Relaxed structures from a DFT study of an adlayer of MeCp on Ir(211)

They can include metastable forms and reference structures, such as a clean host or a free molecule. Learned potentials proposed many of the starting structures, and made any amorphous part.

A slab (C36H42Ir120), relaxed in rev-vdW-DF2 with the first 60 atoms held:
198
Lattice="13.643 0 0 -2.7286 13.3674 0 0 0 27.5" pbc="T T F"
Ir 6.822 0 6
Ir -0.273 1.337 6
Ir 6.276 2.674 6
Ir -0.819 4.01 6
Ir 5.73 5.347 6
Ir -1.364 6.684 6
Ir 5.184 8.02 6
Ir -1.91 9.357 6
Ir 4.639 10.694 6
Ir -2.456 12.031 6
Ir 2.183 0.446 6.788
Ir 8.732 1.782 6.788
Ir 1.637 3.119 6.788
Ir 8.186 4.456 6.788
Ir 1.091 5.792 6.788
Ir 7.64 7.129 6.788
Ir 0.546 8.466 6.788
Ir 7.094 9.803 6.788
Ir 0 11.139 6.788
Ir 6.549 12.476 6.788
Ir 11.187 0.891 7.575
Ir 4.093 2.228 7.575
Ir 10.642 3.565 7.575
Ir 3.547 4.901 7.575
Ir 10.096 6.238 7.575
Ir 3.002 7.575 7.575
Ir 9.55 8.912 7.575
Ir 2.456 10.248 7.575
Ir 9.004 11.585 7.575
Ir 1.91 12.922 7.575
Ir 0 0 8.363
Ir 6.549 1.337 8.363
Ir -0.546 2.674 8.363
Ir 6.003 4.01 8.363
Ir -1.091 5.347 8.363
Ir 5.457 6.684 8.363
Ir -1.637 8.02 8.363
Ir 4.912 9.357 8.363
Ir -2.183 10.694 8.363
Ir 4.366 12.031 8.363
Ir 9.004 0.446 9.151
Ir 1.91 1.782 9.151
Ir 8.459 3.119 9.151
Ir 1.364 4.456 9.151
Ir 7.913 5.792 9.151
Ir 0.819 7.129 9.151
Ir 7.367 8.466 9.151
Ir 0.273 9.803 9.151
Ir 6.822 11.139 9.151
Ir -0.273 12.476 9.151
Ir 4.366 0.891 9.938
Ir 10.914 2.228 9.938
Ir 3.82 3.565 9.938
Ir 10.369 4.901 9.938
Ir 3.274 6.238 9.938
Ir 9.823 7.575 9.938
Ir 2.729 8.912 9.938
Ir 9.277 10.248 9.938
Ir 2.183 11.585 9.938
Ir 8.732 12.922 9.938
Ir 13.344 1.332 10.711
Ir 6.247 2.678 10.701
Ir 12.801 4.005 10.702
Ir 5.7 5.352 10.734
Ir 12.256 6.679 10.715
Ir 5.154 8.019 10.745
Ir 11.725 9.354 10.701
Ir 4.609 10.681 10.723
Ir 11.166 12.02 10.71
Ir 4.066 13.361 10.704
Ir 8.701 1.768 11.448
Ir 8.153 4.459 11.447
Ir 6.525 12.461 11.448
Ir 2.159 0.44 11.453
Ir 1.611 3.136 11.476
Ir 1.073 5.772 11.497
Ir 7.603 7.123 11.463
Ir 0.529 8.468 11.486
Ir 7.057 9.789 11.47
Ir -0.005 11.123 11.473
Ir 11.202 0.853 12.301
Ir 4.095 2.262 12.299
Ir 10.639 3.56 12.26
Ir 3.552 4.926 12.301
Ir 10.107 6.246 12.298
Ir 3.014 7.584 12.337
Ir 9.564 8.908 12.306
Ir 2.455 10.276 12.343
Ir 9.015 11.566 12.266
Ir 1.915 12.937 12.288
Ir 6.551 1.361 13.069
Ir 13.072 2.655 13.07
Ir 6.002 4.006 13.121
Ir 12.535 5.336 13.081
Ir 12.002 8.028 13.094
Ir -2.17 10.697 13.081
Ir 4.382 12.042 13.086
Ir 10.904 13.358 13.103
Ir 5.476 6.669 13.32
Ir 4.922 9.38 13.304
Ir 1.877 1.735 13.731
Ir 6.815 11.192 13.741
Ir -0.319 12.487 13.749
Ir 8.978 0.453 13.776
Ir 8.438 3.106 13.762
Ir 7.93 5.748 13.759
Ir 0.749 7.12 13.757
Ir 7.41 8.455 13.779
Ir 0.216 9.799 13.864
Ir 1.221 4.401 13.972
Ir 10.805 2.219 14.488
Ir 4.323 0.92 14.556
Ir 3.707 3.522 14.564
Ir 10.314 4.818 14.56
Ir 3.146 6.251 14.625
Ir 9.786 7.548 14.576
Ir 2.588 8.9 14.63
Ir 9.289 10.258 14.552
Ir 2.19 11.677 14.59
Ir 8.691 12.955 14.677
C 5.693 6.945 15.539
C 5.332 9.304 15.457
C 6.423 8.271 15.575
H 8.185 0.348 15.774
H 5.574 10.319 15.806
H 7.424 5.659 15.908
H 5.856 4.819 15.951
H 12.01 6.592 16.03
C 0.067 9.617 16.028
H 0.43 1.531 16.128
H 12.814 2.771 16.096
C 1.18 3.543 16.069
C 0.944 4.953 16.063
C 4.334 7.236 16.085
C 4.112 8.71 16.062
H -0.294 10.658 16.057
H -0.036 5.393 16.245
C 6.354 5.765 16.2
C 10.981 6.323 16.247
C 2.619 3.321 16.39
C 2.198 5.65 16.419
H 7.096 8.38 16.442
H 11.776 8.653 16.377
C 10.064 11.02 16.409
C 10.062 12.502 16.406
C 0.173 2.535 16.494
H -2.659 13.075 16.468
C 6.232 0.186 16.631
C 3.904 0.328 16.566
C 5.133 1.099 16.61
C 3.213 4.606 16.611
C 1.401 9.311 16.604
C 8.682 10.607 16.555
C 7.894 11.861 16.583
C 3.003 12.203 16.587
C 1.556 12.268 16.593
C 10.589 4.987 16.688
C 9.974 7.277 16.733
C -0.826 8.691 16.657
C 7.641 0.536 16.761
H 2.109 10.09 16.847
H 10.931 10.465 16.771
H 6.824 11.883 16.783
C 8.757 12.993 16.812
H 5.237 2.15 16.88
H 3.611 11.371 16.949
H 2.94 0.641 16.964
H 7.801 1.594 16.993
H 2.912 2.454 16.975
H 11.342 4.245 16.974
H 3.816 9.145 17.027
H 2.132 6.486 17.112
H 4.145 6.788 17.07
H 10.238 8.268 17.109
H 8.348 9.719 17.093
H 0.919 11.564 17.12
H 4.121 4.755 17.191
H 8.022 3.539 17.326
H 6.357 5.904 17.3
H 10.14 1.217 17.359
C 9.384 5.161 17.514
C 9.051 6.486 17.539
H 5.419 13.266 17.503
C 11.12 0.814 17.65
H 11.855 1.618 17.568
H 0.143 2.516 17.601
C 1.189 8.334 17.611
C -0.167 7.953 17.65
C 8.618 4.036 18.114
H 8.197 6.907 18.07
H 1.944 8.015 18.333
H -0.544 5.944 18.373
H 9.281 3.272 18.55
C -0.746 6.994 18.647
H 11.065 0.511 18.712
H 11.809 7.102 18.745
H 7.923 4.384 18.892
H -0.292 7.157 19.637

A slab (C36H42Ir120), relaxed in rev-vdW-DF2 with the first 60 atoms held:
198
Lattice="13.643 0 0 -2.7286 13.3674 0 0 0 27.5" pbc="T T F"
Ir 6.822 0 6
Ir -0.273 1.337 6
Ir 6.276 2.674 6
Ir -0.819 4.01 6
Ir 5.73 5.347 6
Ir -1.364 6.684 6
Ir 5.184 8.02 6
Ir -1.91 9.357 6
Ir 4.639 10.694 6
Ir -2.456 12.031 6
Ir 2.183 0.446 6.788
Ir 8.732 1.782 6.788
Ir 1.637 3.119 6.788
Ir 8.186 4.456 6.788
Ir 1.091 5.792 6.788
Ir 7.64 7.129 6.788
Ir 0.546 8.466 6.788
Ir 7.094 9.803 6.788
Ir 0 11.139 6.788
Ir 6.549 12.476 6.788
Ir 11.187 0.891 7.575
Ir 4.093 2.228 7.575
Ir 10.642 3.565 7.575
Ir 3.547 4.901 7.575
Ir 10.096 6.238 7.575
Ir 3.002 7.575 7.575
Ir 9.55 8.912 7.575
Ir 2.456 10.248 7.575
Ir 9.004 11.585 7.575
Ir 1.91 12.922 7.575
Ir 0 0 8.363
Ir 6.549 1.337 8.363
Ir -0.546 2.674 8.363
Ir 6.003 4.01 8.363
Ir -1.091 5.347 8.363
Ir 5.457 6.684 8.363
Ir -1.637 8.02 8.363
Ir 4.912 9.357 8.363
Ir -2.183 10.694 8.363
Ir 4.366 12.031 8.363
Ir 9.004 0.446 9.151
Ir 1.91 1.782 9.151
Ir 8.459 3.119 9.151
Ir 1.364 4.456 9.151
Ir 7.913 5.792 9.151
Ir 0.819 7.129 9.151
Ir 7.367 8.466 9.151
Ir 0.273 9.803 9.151
Ir 6.822 11.139 9.151
Ir -0.273 12.476 9.151
Ir 4.366 0.891 9.938
Ir 10.914 2.228 9.938
Ir 3.82 3.565 9.938
Ir 10.369 4.901 9.938
Ir 3.274 6.238 9.938
Ir 9.823 7.575 9.938
Ir 2.729 8.912 9.938
Ir 9.277 10.248 9.938
Ir 2.183 11.585 9.938
Ir 8.732 12.922 9.938
Ir 13.355 1.336 10.71
Ir 6.245 2.665 10.714
Ir 12.81 4.005 10.711
Ir 5.706 5.34 10.708
Ir 12.256 6.675 10.713
Ir 5.161 8.019 10.707
Ir 11.708 9.348 10.716
Ir 4.617 10.704 10.71
Ir 11.16 12.027 10.713
Ir 4.069 13.359 10.716
Ir 2.171 0.419 11.496
Ir 8.706 1.771 11.472
Ir 1.625 3.118 11.463
Ir 8.164 4.45 11.472
Ir 1.079 5.793 11.451
Ir 7.62 7.112 11.479
Ir 0.528 8.473 11.489
Ir 7.075 9.798 11.453
Ir -0.028 11.133 11.494
Ir 6.513 12.507 11.505
Ir 11.192 0.881 12.261
Ir 4.094 2.221 12.297
Ir 10.661 3.56 12.276
Ir 3.547 4.922 12.324
Ir 10.1 6.236 12.276
Ir 3.004 7.575 12.282
Ir 9.569 8.894 12.325
Ir 2.438 10.247 12.308
Ir 9.002 11.598 12.308
Ir 1.899 12.916 12.316
Ir 11.411 10.686 13.031
Ir 13.632 0.025 13.097
Ir 6.544 1.325 13.085
Ir -0.526 2.681 13.133
Ir 6.004 4.017 13.092
Ir -1.072 5.338 13.122
Ir 5.475 6.684 13.068
Ir 12.011 7.974 13.097
Ir 4.915 9.363 13.071
Ir 4.34 12.023 13.127
Ir 8.421 3.106 13.726
Ir 1.856 1.782 13.773
Ir 1.354 4.468 13.787
Ir 0.795 7.092 13.768
Ir 7.337 8.48 13.755
Ir 6.775 11.104 13.751
Ir 7.85 5.776 13.908
Ir 0.205 9.726 13.917
Ir -0.346 12.501 13.937
Ir 8.936 0.44 13.983
Ir 10.954 2.241 14.496
Ir 10.295 4.852 14.517
Ir 8.67 12.881 14.548
Ir 4.397 0.911 14.593
Ir 3.763 3.542 14.551
Ir 9.761 7.549 14.571
Ir 2.777 8.914 14.558
Ir 9.124 10.245 14.601
Ir 2.092 11.548 14.596
Ir 3.271 6.236 14.662
C -1.15 10.137 15.621
C -1.381 11.594 15.648
H 11.684 9.412 15.684
H -2.376 12.028 15.741
H 5.867 7.277 15.88
C 8.095 5.772 16.078
C 4.804 7.375 16.085
C 0.179 9.886 16.069
C -0.185 12.2 16.122
C 6.23 13.315 16.138
C 8.986 1.38 16.152
C 4.112 8.668 16.198
H 6.44 1.58 16.303
C 5.403 1.89 16.253
H 8.105 1.996 16.314
C 4.987 3.311 16.265
C 9.115 4.711 16.306
H 4.123 12.778 16.262
H 5.715 4.116 16.367
C 8.823 7.036 16.422
H 4.655 9.583 16.431
C 0.882 11.181 16.387
H 5.261 11.428 16.384
C 7.635 12.88 16.397
C 10.35 1.873 16.453
H 7.111 5.625 16.545
C 11.188 0.677 16.579
H 8.809 3.719 16.615
C 10.395 5.299 16.612
C 2.767 8.364 16.63
H 0.44 8.952 16.555
H 9.692 9.24 16.608
H -0.196 13.149 16.626
C 3.992 6.348 16.661
C 10.212 6.755 16.709
C 2.652 6.883 16.746
C 5.101 12.478 16.668
C 4.337 1.12 16.842
C 3.631 3.316 16.797
C 9.113 10.16 16.787
H 1.194 1.445 16.854
H 0.531 6.65 16.92
H 8.289 7.855 16.894
H 7.79 11.954 16.929
H 7.001 9.322 17.006
H 12.154 0.678 17.081
C 3.247 1.996 17.143
H 10.504 2.72 17.125
H 11.223 4.798 17.121
H 4.383 5.449 17.118
H -1.448 7.463 17.147
H 3.07 4.163 17.169
H 4.49 0.142 17.272
H 1.413 5.169 17.257
H 2.205 9 17.305
C 1.449 6.258 17.386
C 7.817 9.89 17.452
C 11.183 7.504 17.579
H 10.846 11.377 17.645
C 1.894 1.679 17.683
H 2.665 11.179 17.714
H 10.922 8.553 17.758
C 9.822 11.025 17.751
C 1.568 11.227 17.763
H 5.081 12.537 17.773
H 1.476 2.551 18.207
H 1.298 12.132 18.325
H 1.896 0.822 18.374
H 1.221 10.387 18.388
H 1.414 6.493 18.466
H 11.229 7.008 18.565
C 7.795 10.513 18.671
C 9.05 11.216 18.868
H 6.964 10.508 19.378
H 10.423 12.42 20.009
C 9.404 12.012 20.084
H 8.711 12.858 20.224
H 9.349 11.402 21

A slab (C42H49Ir120), relaxed in rev-vdW-DF2 with the first 60 atoms held:
211
Lattice="13.643 0 0 -2.7286 13.3674 0 0 0 27.5" pbc="T T F"
Ir 6.822 0 6
Ir -0.273 1.337 6
Ir 6.276 2.674 6
Ir -0.819 4.01 6
Ir 5.73 5.347 6
Ir -1.364 6.684 6
Ir 5.184 8.02 6
Ir -1.91 9.357 6
Ir 4.639 10.694 6
Ir -2.456 12.031 6
Ir 2.183 0.446 6.788
Ir 8.732 1.782 6.788
Ir 1.637 3.119 6.788
Ir 8.186 4.456 6.788
Ir 1.091 5.792 6.788
Ir 7.64 7.129 6.788
Ir 0.546 8.466 6.788
Ir 7.094 9.803 6.788
Ir 0 11.139 6.788
Ir 6.549 12.476 6.788
Ir 11.187 0.891 7.575
Ir 4.093 2.228 7.575
Ir 10.642 3.565 7.575
Ir 3.547 4.901 7.575
Ir 10.096 6.238 7.575
Ir 3.002 7.575 7.575
Ir 9.55 8.912 7.575
Ir 2.456 10.248 7.575
Ir 9.004 11.585 7.575
Ir 1.91 12.922 7.575
Ir 0 0 8.363
Ir 6.549 1.337 8.363
Ir -0.546 2.674 8.363
Ir 6.003 4.01 8.363
Ir -1.091 5.347 8.363
Ir 5.457 6.684 8.363
Ir -1.637 8.02 8.363
Ir 4.912 9.357 8.363
Ir -2.183 10.694 8.363
Ir 4.366 12.031 8.363
Ir 9.004 0.446 9.151
Ir 1.91 1.782 9.151
Ir 8.459 3.119 9.151
Ir 1.364 4.456 9.151
Ir 7.913 5.792 9.151
Ir 0.819 7.129 9.151
Ir 7.367 8.466 9.151
Ir 0.273 9.803 9.151
Ir 6.822 11.139 9.151
Ir -0.273 12.476 9.151
Ir 4.366 0.891 9.938
Ir 10.914 2.228 9.938
Ir 3.82 3.565 9.938
Ir 10.369 4.901 9.938
Ir 3.274 6.238 9.938
Ir 9.823 7.575 9.938
Ir 2.729 8.912 9.938
Ir 9.277 10.248 9.938
Ir 2.183 11.585 9.938
Ir 8.732 12.922 9.938
Ir 13.354 1.336 10.713
Ir 6.249 2.667 10.708
Ir 12.813 4.008 10.715
Ir 5.71 5.343 10.695
Ir 12.259 6.675 10.724
Ir 5.159 8.017 10.7
Ir 11.709 9.348 10.719
Ir 4.618 10.702 10.707
Ir 11.163 12.026 10.711
Ir 4.074 13.359 10.709
Ir 2.167 0.425 11.495
Ir 8.706 1.766 11.478
Ir 1.619 3.118 11.473
Ir 8.16 4.451 11.473
Ir 1.076 5.782 11.477
Ir 7.622 7.114 11.473
Ir 0.527 8.476 11.503
Ir 7.075 9.796 11.456
Ir -0.027 11.132 11.495
Ir 6.516 12.503 11.498
Ir 11.191 0.879 12.258
Ir 4.106 2.226 12.295
Ir 10.668 3.556 12.282
Ir 3.533 4.912 12.292
Ir 10.1 6.238 12.278
Ir 2.998 7.58 12.292
Ir 9.571 8.892 12.328
Ir 2.446 10.258 12.308
Ir 9.009 11.593 12.304
Ir 1.898 12.922 12.306
Ir 11.414 10.685 13.039
Ir 13.633 0.022 13.099
Ir 6.547 1.324 13.07
Ir -0.534 2.666 13.107
Ir 5.998 4.025 13.078
Ir -1.081 5.346 13.121
Ir 5.464 6.683 13.063
Ir 12.011 7.988 13.116
Ir 4.918 9.368 13.055
Ir 4.347 12.033 13.12
Ir 8.424 3.1 13.724
Ir 6.783 11.107 13.746
Ir 1.896 1.78 13.775
Ir 0.793 7.113 13.781
Ir 7.332 8.475 13.753
Ir 1.313 4.427 13.918
Ir 7.838 5.783 13.885
Ir 0.222 9.745 13.939
Ir -0.341 12.5 13.914
Ir 8.928 0.443 14.024
Ir 10.929 2.234 14.505
Ir 3.762 3.555 14.535
Ir 10.277 4.849 14.518
Ir 8.679 12.874 14.537
Ir 4.415 0.927 14.614
Ir 3.267 6.253 14.561
Ir 9.747 7.541 14.578
Ir 2.826 8.928 14.588
Ir 9.134 10.24 14.603
Ir 2.125 11.583 14.583
H 6.466 2.205 15.735
C -1.044 10.19 15.688
C -1.328 11.645 15.67
H -1.827 9.443 15.797
H -2.339 12.044 15.75
H 5.253 9.15 15.862
C 0.887 4.158 16
C 8.023 5.764 16.045
H 5.516 6.558 16.037
C 4.39 8.501 16.015
C 5.446 2.206 16.11
C 4.532 7.022 16.074
C 0.307 10.015 16.113
C -0.15 12.323 16.1
C 8.905 1.247 16.169
H 4.208 12.535 16.241
C 6.267 13.187 16.169
H 1.966 4.236 16.266
C 9.013 4.68 16.271
H 7.984 1.765 16.428
C 10.245 1.845 16.429
H 0.797 1.905 16.357
C 4.766 3.486 16.407
C 8.769 7.012 16.411
H 5.4 11.23 16.381
C 0.95 11.344 16.393
C 7.7 12.855 16.402
C 11.172 0.715 16.534
H 8.679 3.68 16.527
H 5.367 4.397 16.48
H 7.038 5.62 16.507
H -0.165 13.311 16.549
C 10.291 5.235 16.628
H 0.326 6.276 16.556
H 0.664 9.109 16.592
H 9.725 9.212 16.578
C 0.461 2.898 16.668
C 10.139 6.693 16.735
C 5.189 12.271 16.666
C 0.238 5.219 16.8
C 3.258 8.851 16.833
C 9.167 10.141 16.789
C 4.82 1.171 16.881
C 3.449 6.549 16.915
H 8.242 7.84 16.876
H 12.149 0.792 17
H 7.94 11.97 16.97
H 5.324 0.247 17.146
H 10.355 2.693 17.108
H 11.105 4.709 17.125
H 7.046 9.336 17.057
H 12.119 7.403 17.196
H 3.105 9.839 17.244
H 3.393 5.566 17.365
C 2.716 7.656 17.408
C 3.806 3.152 17.457
C 7.885 9.886 17.483
C 11.103 7.438 17.616
H 10.946 11.308 17.629
C 3.819 1.81 17.738
C 9.917 10.978 17.749
C -0.213 3.202 17.82
H 10.829 8.482 17.8
C 1.589 11.467 17.785
H 2.671 11.664 17.777
H 5.148 12.321 17.771
C -0.359 4.652 17.886
H 3.151 3.85 17.977
H 0.688 7.894 18.169
H 1.424 10.547 18.364
H 1.119 12.278 18.351
H 2.237 0.485 18.461
C 1.7 7.602 18.499
H 11.141 6.935 18.6
H 13.325 1.247 18.74
H -0.844 5.179 18.709
C 7.903 10.492 18.71
C 2.99 1.204 18.827
C 12.999 2.281 18.919
H 1.62 6.59 18.916
C 9.176 11.165 18.888
H 11.903 2.271 19.049
H 1.976 8.302 19.305
H 2.445 1.994 19.362
H 7.09 10.488 19.439
H 3.616 0.668 19.56
H -0.218 2.601 19.886
H 10.618 12.282 20.035
C 9.583 11.918 20.114
H 8.931 12.793 20.283
H 9.511 11.291 21.017

A slab (C42H49Ir120), relaxed in rev-vdW-DF2 with the first 60 atoms held:
211
Lattice="13.643 0 0 -2.7286 13.3674 0 0 0 27.5" pbc="T T F"
Ir 6.822 0 6
Ir -0.273 1.337 6
Ir 6.276 2.674 6
Ir -0.819 4.01 6
Ir 5.73 5.347 6
Ir -1.364 6.684 6
Ir 5.184 8.02 6
Ir -1.91 9.357 6
Ir 4.639 10.694 6
Ir -2.456 12.031 6
Ir 2.183 0.446 6.788
Ir 8.732 1.782 6.788
Ir 1.637 3.119 6.788
Ir 8.186 4.456 6.788
Ir 1.091 5.792 6.788
Ir 7.64 7.129 6.788
Ir 0.546 8.466 6.788
Ir 7.094 9.803 6.788
Ir 0 11.139 6.788
Ir 6.549 12.476 6.788
Ir 11.187 0.891 7.575
Ir 4.093 2.228 7.575
Ir 10.642 3.565 7.575
Ir 3.547 4.901 7.575
Ir 10.096 6.238 7.575
Ir 3.002 7.575 7.575
Ir 9.55 8.912 7.575
Ir 2.456 10.248 7.575
Ir 9.004 11.585 7.575
Ir 1.91 12.922 7.575
Ir 0 0 8.363
Ir 6.549 1.337 8.363
Ir -0.546 2.674 8.363
Ir 6.003 4.01 8.363
Ir -1.091 5.347 8.363
Ir 5.457 6.684 8.363
Ir -1.637 8.02 8.363
Ir 4.912 9.357 8.363
Ir -2.183 10.694 8.363
Ir 4.366 12.031 8.363
Ir 9.004 0.446 9.151
Ir 1.91 1.782 9.151
Ir 8.459 3.119 9.151
Ir 1.364 4.456 9.151
Ir 7.913 5.792 9.151
Ir 0.819 7.129 9.151
Ir 7.367 8.466 9.151
Ir 0.273 9.803 9.151
Ir 6.822 11.139 9.151
Ir -0.273 12.476 9.151
Ir 4.366 0.891 9.938
Ir 10.914 2.228 9.938
Ir 3.82 3.565 9.938
Ir 10.369 4.901 9.938
Ir 3.274 6.238 9.938
Ir 9.823 7.575 9.938
Ir 2.729 8.912 9.938
Ir 9.277 10.248 9.938
Ir 2.183 11.585 9.938
Ir 8.732 12.922 9.938
Ir 13.353 1.336 10.711
Ir 6.251 2.667 10.701
Ir 12.808 4.008 10.717
Ir 5.711 5.344 10.691
Ir 12.261 6.679 10.719
Ir 5.159 8.016 10.7
Ir 11.707 9.349 10.72
Ir 4.618 10.697 10.706
Ir 11.166 12.033 10.718
Ir 4.078 13.357 10.695
Ir 2.162 0.46 11.528
Ir 8.7 1.759 11.476
Ir 1.61 3.117 11.493
Ir 8.165 4.452 11.466
Ir 1.076 5.79 11.471
Ir 7.622 7.119 11.467
Ir 0.525 8.483 11.5
Ir 7.079 9.797 11.455
Ir -0.031 11.136 11.496
Ir 6.522 12.496 11.489
Ir 11.19 0.877 12.265
Ir 4.085 2.233 12.309
Ir 10.664 3.555 12.287
Ir 3.54 4.889 12.31
Ir 10.111 6.234 12.285
Ir 2.998 7.575 12.288
Ir 9.569 8.893 12.344
Ir 2.447 10.246 12.305
Ir 9.018 11.596 12.324
Ir 1.906 12.908 12.276
Ir 6.018 4.024 13.043
Ir 11.422 10.687 13.04
Ir 13.624 0.038 13.102
Ir 6.534 1.314 13.058
Ir 13.086 2.675 13.097
Ir -1.08 5.356 13.118
Ir 5.469 6.687 13.064
Ir -1.634 7.998 13.121
Ir 4.919 9.361 13.068
Ir 4.343 12.024 13.098
Ir 8.422 3.09 13.71
Ir 6.788 11.099 13.743
Ir 1.353 4.462 13.838
Ir 0.79 7.118 13.78
Ir 7.332 8.476 13.754
Ir 1.86 1.818 13.888
Ir 7.846 5.784 13.852
Ir -0.328 12.521 13.896
Ir 8.897 0.422 14
Ir 0.223 9.757 13.957
Ir 10.881 2.217 14.518
Ir 10.268 4.835 14.534
Ir 4.37 0.9 14.567
Ir 3.998 3.617 14.607
Ir 3.288 6.256 14.558
Ir 9.733 7.533 14.59
Ir 2.803 8.915 14.575
Ir 9.158 10.241 14.633
Ir 2.125 11.589 14.576
Ir 8.655 12.875 14.559
H 6.475 3.019 15.582
C -1.34 11.71 15.632
C -1.051 10.257 15.677
H -2.362 12.087 15.711
H -1.844 9.52 15.799
C 1.043 3.955 15.865
C 5.511 2.763 16.025
C 7.954 5.736 16.001
C 8.752 1.158 16.099
C 4.462 7.034 16.149
C 4.268 8.503 16.116
H 5.107 9.191 16.055
C 0.289 10.097 16.135
H 4.136 12.309 16.11
C -0.161 12.405 16.055
C 6.163 13.1 16.126
C 1.343 2.52 16.158
C 8.916 4.632 16.234
H 5.46 6.603 16.179
H 7.808 1.656 16.313
H 2.371 2.196 16.341
H 1.813 4.63 16.275
C 10.068 1.796 16.396
H -0.766 5.167 16.401
H 6.954 5.597 16.43
C 8.712 6.965 16.396
H 5.407 11.109 16.38
C 0.931 11.431 16.387
C 7.601 12.812 16.394
H 2.545 0.017 16.527
C 5.203 1.397 16.494
H 8.557 3.634 16.462
C -0.246 4.215 16.484
H 6.014 0.673 16.608
C 11.016 0.695 16.553
H 0.626 9.204 16.641
H 7.006 9.297 16.591
C 5.111 12.143 16.599
C 10.186 5.158 16.656
H 9.742 9.142 16.659
C 4.693 3.693 16.75
C 3.297 6.491 16.823
C 10.06 6.612 16.767
C 3.04 8.788 16.815
H 5.02 4.715 16.93
H 8.192 7.792 16.873
C 9.133 10.023 16.901
H 7.874 11.938 16.967
H 11.943 0.792 17.096
C 0.352 2.083 17.068
H 10.114 2.633 17.095
H 11.792 7.896 17.147
C -0.622 3.107 17.216
H 10.931 4.612 17.229
H 0.338 7.179 17.223
C 2.445 7.557 17.224
H 2.802 9.761 17.218
H 3.227 5.51 17.276
C 7.723 9.769 17.259
H -2.594 13.325 17.359
C 4.289 1.601 17.622
C 10.999 7.354 17.684
H 4.999 12.236 17.696
C 3.985 2.927 17.782
H -1.908 11.467 17.787
C 1.525 11.645 17.785
H 2.404 12.301 17.793
C 0.41 0.862 17.919
H 12.155 3.026 17.875
C 1.161 7.341 17.945
C 9.685 10.734 18.088
H 1.429 0.7 18.303
H 3.907 0.81 18.264
H 10.454 8.075 18.308
H 1.805 10.703 18.273
H 2.147 3.865 18.438
H 11.499 6.636 18.355
H 0.76 12.095 18.442
C 7.447 10.322 18.482
C 11.121 10.901 18.493
H 1.211 6.433 18.566
H 0.883 8.192 18.584
H -2.023 9.925 18.616
H 13.371 0.938 18.779
C 3.106 3.499 18.846
H 6.474 10.34 18.974
C 8.661 10.896 18.998
H 3.591 4.351 19.352
H 11.171 11.414 19.466
H 2.87 2.741 19.607
H 8.783 11.321 19.996
